Relaxed crystal structures

HfRuBi (F-43m), relaxed in r2SCAN:
{"group": "F-43m", "cell": {"a": 6.398}, "sites": [["Hf", "4a", 0, 0, 0], ["Ru", "4c", 0.25, 0.25, 0.25], ["Bi", "4b", 0.5, 0.5, 0.5]]}

HfOsSb (F-43m), relaxed in r2SCAN:
{"group": "F-43m", "cell": {"a": 6.317}, "sites": [["Hf", "4a", 0, 0, 0], ["Os", "4c", 0.25, 0.25, 0.25], ["Sb", "4b", 0.5, 0.5, 0.5]]}

HfOsAs (F-43m), relaxed in r2SCAN:
{"group": "F-43m", "cell": {"a": 6.103}, "sites": [["Hf", "4a", 0, 0, 0], ["Os", "4c", 0.25, 0.25, 0.25], ["As", "4b", 0.5, 0.5, 0.5]]}
